Relaxed structures from a DFT study of the MnP-type NiSi(010) / 12.3 F atoms per nm² / MnP-type NiSi(010) junction

They can include metastable forms and reference structures, such as a clean host or a free molecule. Learned potentials proposed many of the starting structures, and made any amorphous part.

The stack (F7Ni56Si56), relaxed in r2SCAN under constraints:
119
Lattice="7.5598 0 0 0.6485 7.5319 0 0 0 38" pbc="T T F"
Si 1.579 0.156 6.5
Si 6.043 0.783 6.5
Ni 2.607 2.285 6.5
Ni 0.377 3.708 6.5
Si 5.683 3.922 6.5
Si 2.587 4.549 6.5
Ni 6.711 6.051 6.5
Ni 4.481 7.474 6.5
Ni 0 0 8.172
Si 4.123 1.502 8.172
Si 1.027 2.13 8.172
Ni 6.333 2.343 8.172
Ni 4.104 3.766 8.172
Si 0.668 5.268 8.172
Si 5.131 5.896 8.172
Ni 2.878 6.109 8.172
Si 1.579 0.156 9.844
Si 6.043 0.783 9.844
Ni 2.607 2.285 9.844
Ni 0.377 3.708 9.844
Si 5.683 3.922 9.844
Si 2.587 4.549 9.844
Ni 6.711 6.051 9.844
Ni 4.481 7.474 9.844
Ni 7.555 0.008 11.507
Si 4.131 1.505 11.506
Si 1.028 2.118 11.506
Ni 6.332 2.343 11.503
Ni 4.101 3.772 11.521
Si 0.673 5.277 11.5
Si 5.128 5.894 11.507
Ni 2.872 6.112 11.519
Ni 0.379 3.702 13.145
Si 1.573 0.176 13.184
Si 6.039 0.79 13.189
Ni 2.607 2.278 13.167
Si 5.703 3.927 13.164
Si 2.574 4.544 13.187
Ni 6.719 6.056 13.156
Ni 4.482 7.477 13.163
Ni 4.125 3.762 14.797
Si 0.67 5.299 14.823
Si 5.106 5.876 14.823
Ni 2.866 6.123 14.829
Ni 0.01 0.027 14.87
Si 4.138 1.513 14.853
Si 0.999 2.135 14.857
Ni 6.318 2.341 14.874
Ni 2.628 2.249 16.319
Ni 0.435 3.719 16.349
Si 2.546 4.496 16.341
Ni 6.715 5.992 16.305
Ni 4.533 7.431 16.328
Si 1.649 0.193 16.434
Si 5.999 0.709 16.429
Si 5.737 3.964 16.417
F 5.202 3.693 17.94
F 6.297 1.171 17.969
F 1.794 7.419 17.962
F 2.847 2.07 18.67
F 0.442 3.362 18.668
F 6.947 5.865 18.659
F 4.553 7.099 18.65
Si 3.156 2.563 20.196
Si 7.505 3.081 20.202
Si 7.26 6.324 20.197
Si 4.044 6.812 20.182
Ni 6.541 1.044 20.324
Ni 5.267 3.355 20.326
Ni 1.815 7.095 20.319
Ni 3.077 4.792 20.407
Ni 2.845 0.925 21.754
Si 0.608 1.155 21.782
Si 5.009 1.737 21.782
Ni 1.588 3.247 21.77
Ni 6.952 4.695 21.769
Si 4.737 4.93 21.807
Si 1.529 5.514 21.805
Ni 5.695 7.02 21.754
Si 3.122 2.481 23.432
Si 7.579 3.1 23.44
Ni 3.096 4.752 23.431
Si 7.219 6.257 23.442
Si 4.125 6.882 23.436
Ni 6.546 0.986 23.455
Ni 5.328 3.324 23.464
Ni 1.868 7.101 23.467
Ni 2.828 0.926 25.114
Si 0.571 1.146 25.112
Si 5.03 1.762 25.115
Ni 1.603 3.264 25.106
Ni 6.932 4.69 25.112
Si 4.672 4.911 25.104
Si 1.579 5.527 25.109
Ni 5.704 7.03 25.115
Ni 6.551 0.984 26.776
Si 3.115 2.487 26.776
Si 7.579 3.114 26.776
Ni 5.325 3.327 26.776
Ni 3.096 4.75 26.776
Si 7.219 6.253 26.776
Si 4.123 6.88 26.776
Ni 1.869 7.093 26.776
Ni 2.825 0.927 28.448
Si 0.571 1.14 28.448
Si 5.035 1.767 28.448
Ni 1.598 3.27 28.448
Ni 6.929 4.692 28.448
Si 4.675 4.906 28.448
Si 1.579 5.533 28.448
Ni 5.702 7.036 28.448
Ni 6.551 0.984 30.12
Si 3.115 2.487 30.12
Si 7.579 3.114 30.12
Ni 5.325 3.327 30.12
Ni 3.096 4.75 30.12
Si 7.219 6.253 30.12
Si 4.123 6.88 30.12
Ni 1.869 7.093 30.12

The stack (F7Ni56Si56), relaxed in r2SCAN under constraints:
119
Lattice="7.5598 0 0 0.6485 7.5319 0 0 0 38" pbc="T T F"
Si 1.579 0.156 6.5
Si 6.043 0.783 6.5
Ni 2.607 2.285 6.5
Ni 0.377 3.708 6.5
Si 5.683 3.922 6.5
Si 2.587 4.549 6.5
Ni 6.711 6.051 6.5
Ni 4.481 7.474 6.5
Ni 0 0 8.172
Si 4.123 1.502 8.172
Si 1.027 2.13 8.172
Ni 6.333 2.343 8.172
Ni 4.104 3.766 8.172
Si 0.668 5.268 8.172
Si 5.131 5.896 8.172
Ni 2.878 6.109 8.172
Si 1.579 0.156 9.844
Si 6.043 0.783 9.844
Ni 2.607 2.285 9.844
Ni 0.377 3.708 9.844
Si 5.683 3.922 9.844
Si 2.587 4.549 9.844
Ni 6.711 6.051 9.844
Ni 4.481 7.474 9.844
Ni 7.557 0.005 11.505
Si 4.127 1.501 11.512
Si 1.023 2.125 11.506
Ni 6.329 2.345 11.503
Ni 4.101 3.77 11.505
Si 0.672 5.27 11.507
Si 5.127 5.895 11.511
Ni 2.874 6.113 11.51
Si 1.573 0.161 13.185
Si 6.049 0.786 13.184
Ni 2.607 2.288 13.155
Ni 0.377 3.706 13.163
Si 5.685 3.919 13.178
Si 2.58 4.553 13.181
Ni 6.717 6.051 13.157
Ni 4.482 7.475 13.179
Si 4.168 1.561 14.799
Si 0.989 2.097 14.816
Si 0.702 5.31 14.819
Si 5.095 5.846 14.801
Ni 7.559 0.027 14.87
Ni 6.316 2.339 14.87
Ni 4.107 3.795 14.853
Ni 2.851 6.107 14.854
Ni 2.634 2.236 16.245
Ni 4.522 7.451 16.195
Ni 0.433 3.69 16.253
Ni 6.715 6.003 16.257
Si 1.659 0.209 16.435
Si 5.762 3.969 16.433
Si 2.538 4.483 16.432
Si 5.965 0.709 16.452
F 6.257 1.182 17.987
F 5.27 3.712 17.961
F 2.842 4.971 17.956
F 1.806 7.513 17.968
F 3.331 1.763 18.741
F 0.877 3.048 18.733
F 7.356 5.601 18.776
Si 3.842 2.046 20.259
Si 0.621 2.561 20.262
Si 7.93 5.827 20.281
Ni 0.707 0.317 20.426
Ni 6.076 1.739 20.403
Ni 4.831 4.092 20.419
Ni 2.621 5.561 20.393
Si 4.726 6.325 20.399
Ni 2.2 1.882 21.833
Ni 0.95 4.19 21.829
Si 6.649 0.183 21.895
Ni 4.41 0.443 21.874
Si 6.347 3.358 21.866
Si 3.188 3.967 21.861
Ni 6.325 5.608 21.916
Si 2.868 7.159 21.899
Ni 6.028 1.792 23.544
Si 3.766 2.02 23.523
Si 0.679 2.64 23.52
Ni 4.803 4.124 23.536
Si 7.901 5.773 23.548
Si 4.773 6.393 23.52
Ni 0.705 0.374 23.554
Ni 2.576 5.551 23.558
Si 6.674 0.209 25.201
Ni 4.419 0.428 25.189
Ni 2.192 1.855 25.202
Si 6.326 3.353 25.2
Si 3.225 3.967 25.199
Ni 0.969 4.191 25.206
Ni 6.296 5.619 25.187
Si 2.869 7.124 25.206
Ni 0.699 0.367 26.862
Ni 6.03 1.79 26.862
Si 3.776 2.003 26.862
Si 0.68 2.63 26.862
Ni 4.803 4.133 26.862
Ni 2.574 5.556 26.862
Si 7.88 5.769 26.862
Si 4.784 6.396 26.862
Si 6.68 0.211 28.534
Ni 4.426 0.425 28.534
Ni 2.197 1.847 28.534
Si 6.32 3.35 28.534
Si 3.224 3.977 28.534
Ni 0.97 4.191 28.534
Ni 6.301 5.613 28.534
Si 2.865 7.116 28.534
Ni 0.699 0.367 30.206
Ni 6.03 1.79 30.206
Si 3.776 2.003 30.206
Si 0.68 2.63 30.206
Ni 4.803 4.133 30.206
Ni 2.574 5.556 30.206
Si 7.88 5.769 30.206
Si 4.784 6.396 30.206

The stack (F7Ni55Si55), relaxed in r2SCAN under constraints:
117
Lattice="7.5598 0 0 0.6485 7.5319 0 0 0 38" pbc="T T F"
Si 1.579 0.156 6.5
Si 6.043 0.783 6.5
Ni 2.607 2.285 6.5
Ni 0.377 3.708 6.5
Si 5.683 3.922 6.5
Si 2.587 4.549 6.5
Ni 6.711 6.051 6.5
Ni 4.481 7.474 6.5
Ni 0 0 8.172
Si 4.123 1.502 8.172
Si 1.027 2.13 8.172
Ni 6.333 2.343 8.172
Ni 4.104 3.766 8.172
Si 0.668 5.268 8.172
Si 5.131 5.896 8.172
Ni 2.878 6.109 8.172
Si 1.579 0.156 9.844
Si 6.043 0.783 9.844
Ni 2.607 2.285 9.844
Ni 0.377 3.708 9.844
Si 5.683 3.922 9.844
Si 2.587 4.549 9.844
Ni 6.711 6.051 9.844
Ni 4.481 7.474 9.844
Si 4.108 1.5 11.519
Si 1.014 2.125 11.512
Ni 6.325 2.35 11.531
Ni 4.095 3.776 11.5
Si 0.679 5.251 11.52
Si 5.123 5.906 11.508
Ni 2.871 6.114 11.512
Ni 0.653 7.522 11.492
Si 6.029 0.727 13.113
Ni 2.59 2.274 13.149
Ni 6.727 6.034 13.138
Si 1.573 0.164 13.193
Ni 0.391 3.722 13.212
Si 5.673 3.967 13.176
Si 2.572 4.554 13.183
Ni 4.49 7.462 13.2
Ni 6.337 2.324 14.616
Ni 7.545 0.023 14.841
Si 4.182 1.593 14.804
Ni 4.087 3.82 14.795
Si 0.997 2.205 14.898
Si 5.138 5.809 14.867
Ni 2.843 6.092 14.856
Si 0.63 5.227 14.97
Ni 4.521 7.457 16.22
Si 5.951 0.808 16.32
Ni 2.678 2.226 16.295
Si 2.467 4.416 16.343
Si 1.643 0.224 16.379
Ni 6.714 6.109 16.366
F 6.256 1.482 17.765
F 2.619 4.925 17.885
F 1.754 7.519 17.911
F 6.923 5.897 18.541
F 2.892 2.159 18.574
F 0.455 3.438 18.597
F 4.563 7.192 18.586
Si 3.205 2.63 20.113
Si 7.519 3.147 20.101
Si 7.261 6.383 20.09
Si 4.055 6.91 20.116
Ni 3.106 4.873 20.249
Ni 1.812 7.174 20.225
Ni 6.54 1.107 20.259
Ni 5.3 3.411 20.355
Ni 2.848 0.995 21.673
Si 0.619 1.229 21.699
Si 5.011 1.767 21.734
Ni 1.61 3.317 21.676
Ni 6.965 4.771 21.674
Si 4.711 5.023 21.73
Si 1.565 5.571 21.699
Ni 5.712 7.074 21.682
Si 7.594 3.176 23.347
Ni 6.567 1.048 23.375
Si 3.123 2.555 23.352
Ni 5.336 3.395 23.35
Ni 3.098 4.823 23.383
Si 7.244 6.316 23.352
Si 4.132 6.947 23.36
Ni 1.881 7.166 23.375
Ni 2.841 0.994 25.03
Si 0.587 1.215 25.028
Si 5.044 1.838 25.019
Ni 1.612 3.334 25.027
Ni 6.945 4.757 25.023
Si 4.693 4.975 25.024
Si 1.584 5.601 25.029
Ni 5.719 7.1 25.027
Ni 6.564 1.054 26.69
Si 3.127 2.556 26.69
Si 7.591 3.183 26.69
Ni 5.337 3.397 26.69
Ni 3.108 4.82 26.69
Si 7.231 6.322 26.69
Si 4.135 6.949 26.69
Ni 1.881 7.163 26.69
Ni 2.837 0.996 28.362
Si 0.583 1.209 28.362
Si 5.047 1.837 28.362
Ni 1.61 3.339 28.362
Ni 6.941 4.762 28.362
Si 4.687 4.975 28.362
Si 1.591 5.602 28.362
Ni 5.714 7.105 28.362
Ni 6.564 1.054 30.034
Si 3.127 2.556 30.034
Si 7.591 3.183 30.034
Ni 5.337 3.397 30.034
Ni 3.108 4.82 30.034
Si 7.231 6.322 30.034
Si 4.135 6.949 30.034
Ni 1.881 7.163 30.034

The stack (F7Ni57Si57), relaxed in r2SCAN under constraints:
121
Lattice="7.5598 0 0 0.6485 7.5319 0 0 0 38" pbc="T T F"
Si 1.579 0.156 6.5
Si 6.043 0.783 6.5
Ni 2.607 2.285 6.5
Ni 0.377 3.708 6.5
Si 5.683 3.922 6.5
Si 2.587 4.549 6.5
Ni 6.711 6.051 6.5
Ni 4.481 7.474 6.5
Ni 0 0 8.172
Si 4.123 1.502 8.172
Si 1.027 2.13 8.172
Ni 6.333 2.343 8.172
Ni 4.104 3.766 8.172
Si 0.668 5.268 8.172
Si 5.131 5.896 8.172
Ni 2.878 6.109 8.172
Si 1.579 0.156 9.844
Si 6.043 0.783 9.844
Ni 2.607 2.285 9.844
Ni 0.377 3.708 9.844
Si 5.683 3.922 9.844
Si 2.587 4.549 9.844
Ni 6.711 6.051 9.844
Ni 4.481 7.474 9.844
Ni 7.555 0.006 11.506
Si 4.124 1.494 11.513
Si 1.018 2.136 11.505
Ni 6.324 2.348 11.508
Ni 4.103 3.767 11.507
Si 0.676 5.266 11.511
Si 5.119 5.891 11.504
Ni 2.874 6.114 11.511
Ni 6.7 6.05 13.137
Si 1.595 0.16 13.171
Si 6.024 0.795 13.185
Ni 2.619 2.29 13.151
Ni 0.369 3.717 13.186
Si 5.669 3.907 13.204
Si 2.601 4.546 13.18
Ni 4.492 7.47 13.198
Ni 7.536 0.015 14.773
Si 0.977 2.111 14.757
Si 0.702 5.336 14.792
Si 5.146 5.824 14.843
Ni 2.891 6.083 14.845
Si 4.115 1.545 14.854
Ni 6.291 2.333 14.899
Ni 4.109 3.786 14.921
Ni 0.434 3.73 16.248
Ni 2.54 2.278 16.299
Ni 4.505 7.413 16.273
Si 1.692 0.17 16.358
Si 5.895 0.631 16.436
Ni 6.74 5.924 16.355
Si 2.525 4.53 16.5
Si 5.767 3.883 16.582
Ni 0.175 1.524 17.072
F 5.069 3.466 17.971
F 2.902 5.087 17.964
F 7.994 6.278 18.349
Si 7.556 0.297 18.862
F 2.974 0.397 19.49
F 1.823 2.832 19.487
F 7.05 4.095 19.575
F 5.687 6.434 19.578
Si 2.294 0.053 20.915
Ni 0.075 0.27 21.042
Si 2.108 3.297 20.999
Si 6.437 3.774 21.021
Si 6.156 7.002 21.017
Ni 5.472 1.727 21.176
Ni 4.217 4.069 21.228
Ni 2.011 5.535 21.21
Ni 3.965 0.196 22.578
Ni 1.761 1.623 22.573
Si 7.105 1.861 22.615
Si 3.917 2.423 22.61
Ni 0.528 3.951 22.603
Ni 5.873 5.395 22.618
Si 3.645 5.682 22.628
Si 8.003 6.213 22.627
Si 2.404 0.058 24.268
Ni 0.146 0.269 24.289
Ni 5.476 1.692 24.269
Si 2.04 3.189 24.259
Si 6.503 3.807 24.263
Ni 4.241 4.029 24.257
Ni 2.016 5.464 24.267
Si 6.137 6.963 24.272
Ni 3.979 0.207 25.945
Ni 1.75 1.631 25.938
Si 7.052 1.849 25.935
Si 3.955 2.474 25.926
Ni 0.524 3.968 25.937
Ni 5.851 5.392 25.936
Si 3.598 5.612 25.927
Si 8.06 6.231 25.934
Si 2.395 0.052 27.599
Ni 0.141 0.265 27.599
Ni 5.472 1.688 27.599
Si 2.035 3.191 27.599
Si 6.499 3.818 27.599
Ni 4.245 4.031 27.599
Ni 2.016 5.454 27.599
Si 6.139 6.957 27.599
Ni 3.974 0.208 29.271
Ni 1.745 1.63 29.271
Si 7.051 1.844 29.271
Si 3.955 2.471 29.271
Ni 0.518 3.973 29.271
Ni 5.849 5.396 29.271
Si 3.595 5.61 29.271
Si 8.059 6.237 29.271
Si 2.395 0.052 30.943
Ni 0.141 0.265 30.943
Ni 5.472 1.688 30.943
Si 2.035 3.191 30.943
Si 6.499 3.818 30.943
Ni 4.245 4.031 30.943
Ni 2.016 5.454 30.943
Si 6.139 6.957 30.943

The stack (F7Ni57Si57), relaxed in r2SCAN under constraints:
121
Lattice="7.5598 0 0 0.6485 7.5319 0 0 0 38" pbc="T T F"
Si 1.579 0.156 6.5
Si 6.043 0.783 6.5
Ni 2.607 2.285 6.5
Ni 0.377 3.708 6.5
Si 5.683 3.922 6.5
Si 2.587 4.549 6.5
Ni 6.711 6.051 6.5
Ni 4.481 7.474 6.5
Ni 0 0 8.172
Si 4.123 1.502 8.172
Si 1.027 2.13 8.172
Ni 6.333 2.343 8.172
Ni 4.104 3.766 8.172
Si 0.668 5.268 8.172
Si 5.131 5.896 8.172
Ni 2.878 6.109 8.172
Si 1.579 0.156 9.844
Si 6.043 0.783 9.844
Ni 2.607 2.285 9.844
Ni 0.377 3.708 9.844
Si 5.683 3.922 9.844
Si 2.587 4.549 9.844
Ni 6.711 6.051 9.844
Ni 4.481 7.474 9.844
Ni 7.557 -0.001 11.494
Si 4.119 1.515 11.508
Si 1.032 2.134 11.527
Ni 6.334 2.349 11.507
Ni 4.096 3.772 11.509
Si 0.666 5.266 11.516
Si 5.133 5.886 11.505
Ni 2.873 6.107 11.503
Ni 4.479 7.467 13.134
Si 1.567 0.143 13.173
Si 6.048 0.77 13.159
Ni 2.605 2.272 13.212
Ni 0.382 3.719 13.193
Si 5.681 3.938 13.175
Si 2.578 4.553 13.187
Ni 6.705 6.047 13.176
Si 4.201 1.496 14.813
Si 0.969 2.051 14.82
Ni 6.314 2.342 14.803
Ni 4.106 3.778 14.839
Si 5.076 5.899 14.838
Ni 2.859 6.132 14.848
Ni 0 0.011 14.873
Si 0.674 5.328 14.867
Ni 2.643 2.183 16.235
Ni 0.4 3.66 16.222
Si 6.045 0.761 16.439
Si 5.735 3.931 16.428
Si 2.517 4.423 16.372
Ni 6.658 6.006 16.363
Ni 4.582 7.457 16.459
Si 1.697 0.152 16.559
F 6.562 1.424 17.816
F 2.855 5.003 17.839
F 5.18 3.528 17.895
F 1.543 7.199 17.881
Ni 3.255 1.088 18.472
Si 4.747 6.554 18.547
F 0.478 4.461 19.107
F 2.751 2.936 19.194
F 6.894 6.871 19.187
Si 3.577 0.328 20.556
Si 3.353 3.527 20.631
Si 7.686 4.016 20.618
Ni 4.313 5.584 20.627
Si 7.453 7.28 20.683
Ni 5.568 3.225 20.774
Ni 2.12 7.034 20.772
Ni 0.197 1.781 20.864
Ni 3.891 1.914 22.229
Ni 1.705 3.346 22.205
Si 5.813 4.868 22.197
Si 2.705 5.44 22.203
Ni 8.007 5.647 22.201
Ni 5.763 7.101 22.244
Si 1.767 1.08 22.261
Si 6.099 1.644 22.256
Si 3.615 0.338 23.898
Ni 0.184 1.831 23.877
Ni 5.516 3.27 23.887
Si 3.259 3.489 23.889
Si 7.719 4.101 23.867
Ni 4.291 5.601 23.9
Ni 2.063 7.015 23.907
Si 7.369 7.232 23.887
Si 6.165 1.68 25.543
Si 1.698 1.06 25.553
Ni 3.909 1.899 25.561
Ni 1.674 3.322 25.553
Si 5.81 4.819 25.552
Si 2.708 5.439 25.555
Ni 8.012 5.659 25.556
Ni 5.785 7.084 25.557
Si 3.62 0.332 27.218
Ni 0.183 1.834 27.218
Ni 5.514 3.257 27.218
Si 3.26 3.471 27.218
Si 7.724 4.098 27.218
Ni 4.287 5.6 27.218
Ni 2.058 7.023 27.218
Si 7.364 7.237 27.218
Si 1.7 1.051 28.89
Si 6.164 1.679 28.89
Ni 3.91 1.892 28.89
Ni 1.681 3.315 28.89
Si 5.804 4.817 28.89
Si 2.708 5.445 28.89
Ni 8.014 5.658 28.89
Ni 5.785 7.081 28.89
Si 3.62 0.332 30.562
Ni 0.183 1.834 30.562
Ni 5.514 3.257 30.562
Si 3.26 3.471 30.562
Si 7.724 4.098 30.562
Ni 4.287 5.6 30.562
Ni 2.058 7.023 30.562
Si 7.364 7.237 30.562

The stack (F7Ni56Si56), relaxed in r2SCAN under constraints:
119
Lattice="7.5598 0 0 0.6485 7.5319 0 0 0 38" pbc="T T F"
Si 1.579 0.156 6.5
Si 6.043 0.783 6.5
Ni 2.607 2.285 6.5
Ni 0.377 3.708 6.5
Si 5.683 3.922 6.5
Si 2.587 4.549 6.5
Ni 6.711 6.051 6.5
Ni 4.481 7.474 6.5
Ni 0 0 8.172
Si 4.123 1.502 8.172
Si 1.027 2.13 8.172
Ni 6.333 2.343 8.172
Ni 4.104 3.766 8.172
Si 0.668 5.268 8.172
Si 5.131 5.896 8.172
Ni 2.878 6.109 8.172
Si 1.579 0.156 9.844
Si 6.043 0.783 9.844
Ni 2.607 2.285 9.844
Ni 0.377 3.708 9.844
Si 5.683 3.922 9.844
Si 2.587 4.549 9.844
Ni 6.711 6.051 9.844
Ni 4.481 7.474 9.844
Ni 7.556 0.006 11.51
Si 4.134 1.506 11.5
Si 1.02 2.128 11.511
Ni 6.329 2.35 11.513
Ni 4.1 3.772 11.51
Si 0.676 5.265 11.515
Si 5.122 5.886 11.497
Ni 2.871 6.11 11.506
Ni 2.619 2.284 13.148
Ni 6.708 6.063 13.139
Ni 4.479 7.468 13.146
Si 1.585 0.15 13.177
Si 6.033 0.798 13.189
Ni 0.374 3.706 13.191
Si 5.677 3.927 13.192
Si 2.598 4.555 13.195
Si 4.128 1.517 14.832
Si 1.019 2.088 14.808
Si 0.681 5.333 14.788
Si 5.116 5.9 14.829
Ni 0.012 0.033 14.852
Ni 6.307 2.336 14.894
Ni 4.114 3.793 14.874
Ni 2.861 6.101 14.906
Ni 0.407 3.684 16.204
Ni 2.613 2.25 16.306
Ni 6.761 6.011 16.298
Ni 4.553 7.453 16.348
Si 1.666 0.217 16.416
Si 5.987 0.716 16.402
Si 5.762 3.997 16.414
Si 2.477 4.468 16.415
F 1.158 0.025 17.959
F 5.249 3.849 17.963
F 6.153 1.09 18.162
F 2.642 4.805 18.246
F 4.578 6.869 18.207
F 3.478 2.157 18.455
F 7.527 5.942 18.452
Si 6.499 1.224 20.001
Si 3.244 1.667 19.998
Si 3.026 4.937 20.012
Si 7.335 5.443 20.001
Ni 1.137 0.898 20.109
Ni 5.243 4.621 20.116
Ni 3.997 6.942 20.065
Ni 7.458 3.218 20.209
Ni 4.839 0.982 21.508
Ni 1.383 4.758 21.519
Ni 7.682 7.066 21.541
Si 1.437 2.474 21.606
Si 5.793 3.088 21.626
Ni 3.572 3.298 21.563
Si 5.495 6.25 21.585
Si 2.388 6.859 21.583
Si 6.402 1.112 23.22
Si 3.32 1.741 23.236
Ni 7.44 3.252 23.223
Si 2.938 4.899 23.225
Si 7.414 5.519 23.221
Ni 1.103 0.896 23.265
Ni 5.194 4.678 23.276
Ni 3.989 7.017 23.269
Ni 4.828 0.972 24.909
Si 1.395 2.475 24.904
Si 5.86 3.084 24.899
Ni 3.598 3.31 24.904
Ni 1.366 4.736 24.901
Si 5.507 6.242 24.918
Si 2.397 6.849 24.914
Ni 7.702 7.076 24.903
Ni 1.102 0.906 26.57
Si 6.409 1.12 26.57
Si 3.312 1.747 26.57
Ni 7.436 3.25 26.57
Ni 5.207 4.672 26.57
Si 2.953 4.886 26.57
Si 7.417 5.513 26.57
Ni 3.98 7.015 26.57
Ni 4.829 0.964 28.242
Si 1.393 2.467 28.242
Si 5.857 3.094 28.242
Ni 3.603 3.307 28.242
Ni 1.374 4.73 28.242
Si 5.497 6.233 28.242
Si 2.401 6.86 28.242
Ni 7.707 7.073 28.242
Ni 1.102 0.906 29.914
Si 6.409 1.12 29.914
Si 3.312 1.747 29.914
Ni 7.436 3.25 29.914
Ni 5.207 4.672 29.914
Si 2.953 4.886 29.914
Si 7.417 5.513 29.914
Ni 3.98 7.015 29.914

The stack (F7Ni56Si56), relaxed in r2SCAN under constraints:
119
Lattice="7.5598 0 0 0.6485 7.5319 0 0 0 38" pbc="T T F"
Si 1.579 0.156 6.5
Si 6.043 0.783 6.5
Ni 2.607 2.285 6.5
Ni 0.377 3.708 6.5
Si 5.683 3.922 6.5
Si 2.587 4.549 6.5
Ni 6.711 6.051 6.5
Ni 4.481 7.474 6.5
Ni 0 0 8.172
Si 4.123 1.502 8.172
Si 1.027 2.13 8.172
Ni 6.333 2.343 8.172
Ni 4.104 3.766 8.172
Si 0.668 5.268 8.172
Si 5.131 5.896 8.172
Ni 2.878 6.109 8.172
Si 1.579 0.156 9.844
Si 6.043 0.783 9.844
Ni 2.607 2.285 9.844
Ni 0.377 3.708 9.844
Si 5.683 3.922 9.844
Si 2.587 4.549 9.844
Ni 6.711 6.051 9.844
Ni 4.481 7.474 9.844
Ni 7.556 0.009 11.513
Si 4.129 1.503 11.508
Si 1.024 2.12 11.506
Ni 6.327 2.345 11.507
Ni 4.1 3.769 11.503
Si 0.675 5.277 11.502
Si 5.128 5.89 11.509
Ni 2.875 6.113 11.509
Ni 0.371 3.707 13.142
Si 1.584 0.169 13.186
Si 6.035 0.792 13.189
Ni 2.61 2.283 13.157
Si 5.674 3.925 13.181
Si 2.589 4.541 13.18
Ni 6.718 6.05 13.157
Ni 4.485 7.473 13.166
Ni 0.003 0.024 14.836
Si 4.141 1.541 14.837
Si 0.996 2.153 14.844
Si 0.709 5.282 14.821
Si 5.11 5.857 14.812
Ni 2.862 6.088 14.844
Ni 6.317 2.364 14.866
Ni 4.11 3.79 14.879
Ni 2.621 2.253 16.308
Ni 6.741 5.997 16.277
Ni 4.524 7.424 16.258
Si 1.66 0.211 16.35
Si 5.974 0.718 16.399
Ni 0.443 3.724 16.365
Si 5.765 3.975 16.455
Si 2.549 4.508 16.532
F 6.145 1.193 17.925
F 1.786 7.402 17.883
F 5.308 3.742 18.013
Ni 1.782 5.337 18.48
F 3.132 1.75 18.612
F 6.963 6.205 18.62
F 4.588 6.777 18.592
F 0.456 2.562 18.764
Si 0.936 3.743 19.772
Si 3.485 2.198 20.141
Si 4.241 6.42 20.143
Ni 5.558 3.001 20.249
Si 7.455 6.192 20.196
Ni 3.154 4.425 20.271
Ni 2.037 6.707 20.467
Si 5.36 1.324 21.64
Ni 3.078 0.56 21.689
Si 0.754 0.808 21.74
Ni 1.82 2.831 21.729
Ni 7.204 4.334 21.66
Si 4.912 4.506 21.728
Ni 5.885 6.618 21.734
Si 1.792 5.104 21.958
Ni 6.753 0.61 23.412
Si 3.38 2.059 23.374
Si 7.788 2.733 23.365
Ni 5.548 2.943 23.406
Si 7.407 5.874 23.395
Si 4.346 6.485 23.413
Ni 3.345 4.327 23.456
Ni 2.101 6.742 23.467
Ni 3.054 0.539 25.078
Si 0.791 0.775 25.076
Si 5.252 1.383 25.07
Ni 1.826 2.867 25.055
Ni 7.165 4.298 25.078
Si 4.922 4.52 25.09
Si 1.799 5.132 25.077
Ni 5.936 6.645 25.088
Ni 6.779 0.596 26.739
Si 3.343 2.098 26.739
Si 0.246 2.726 26.739
Ni 5.552 2.939 26.739
Ni 3.323 4.362 26.739
Si 7.447 5.864 26.739
Si 4.35 6.492 26.739
Ni 2.097 6.705 26.739
Ni 3.052 0.538 28.411
Si 0.798 0.752 28.411
Si 5.262 1.379 28.411
Ni 1.826 2.881 28.411
Ni 7.156 4.304 28.411
Si 4.903 4.518 28.411
Si 1.806 5.145 28.411
Ni 5.93 6.647 28.411
Ni 6.779 0.596 30.083
Si 3.343 2.098 30.083
Si 0.246 2.726 30.083
Ni 5.552 2.939 30.083
Ni 3.323 4.362 30.083
Si 7.447 5.864 30.083
Si 4.35 6.492 30.083
Ni 2.097 6.705 30.083
